Crystal record: FrPbBi (Imm2)

The starting structure is a guess, made by putting other elements into another crystal's structure, with its cell estimated from like compounds, by learned potentials and a fit to DFT's volumes.

VASP relaxed the cell in HSE06, with PBE PAW potentials (Pb_d, Bi_d, Fr_sv), a 450 eV cutoff, Gaussian smearing of 0.02 eV, 25% exact exchange screened at 0.2 1/Å, Pulay mixing, and energies, forces and stresses corrected to twice the k-points along each axis by r2SCAN's change. A copy was also relaxed with r2SCAN (VASP) and the machine-learned potential PET-MAD-S 1.6.

Computing times, on virtual CPUs of a shared Intel Xeon server
Method | k-points | One run
HSE06 (VASP) | 2×2×2 | 7.9 min on 2 CPUs
r2SCAN (VASP) | 5×5×5 | 5.2 min on 2 CPUs
MS1 (VASP) | 5×5×5 | 6.4 min on 1 CPU
HSE12 (VASP) | 3×3×3 | 4.8 min on 8 CPUs
PET-MAD-S 1.6 | n/a | under 1 s on 1 CPU
One run is the wall time to compute the 6-atom cell from scratch, at fixed geometry with those k-points, plus any analysis of its bands, orbitals and charges, which differs between methods. Semilocal runs correct the energies, forces and stresses of HSE06 (VASP) for a coarse k-mesh, and a single run's time leaves them out.

Spin-orbit coupling is left out of the properties listed below, though the crystal holds Bi and Pb. The HSE06 k-mesh is coarse, which can put its gap about 0.05 eV off.

data_FrPbBi
_symmetry_space_group_name_H-M 'Imm2'
_symmetry_Int_Tables_number 44
_cell_length_a 7.275
_cell_length_b 7.481
_cell_length_c 10.431
_cell_angle_alpha 90
_cell_angle_beta 90
_cell_angle_gamma 90
loop_
_atom_site_label
_atom_site_fract_x
_atom_site_fract_y
_atom_site_fract_z
Pb1 0 0.2082 0.3986
Bi1 0.2076 0 0.6094
Fr1 0 0 0
Fr2 0.5 0 0.2468

At 0 K, PBEsol in the program VASP finds no imaginary vibration at the zone centre.

Property | HSE06 | r2SCAN | PET-MAD-S 1.6
Band gap (eV) | 0.96 | 0.67 | n/a
Formation energy (eV/atom) | −0.293 | −0.388 | −0.324
Volume per atom (Å³) | 47.31 | 45.88 | 44.35
Bulk modulus (GPa) | n/a | n/a | 12
Harmonic-mean electron mass (m_e) | n/a | 0.238 | n/a
Shear modulus (GPa) | n/a | n/a | 6

In HSE06 the gap is indirect. PBEsol in the program VASP disagrees on the band gap, giving 0.06 eV.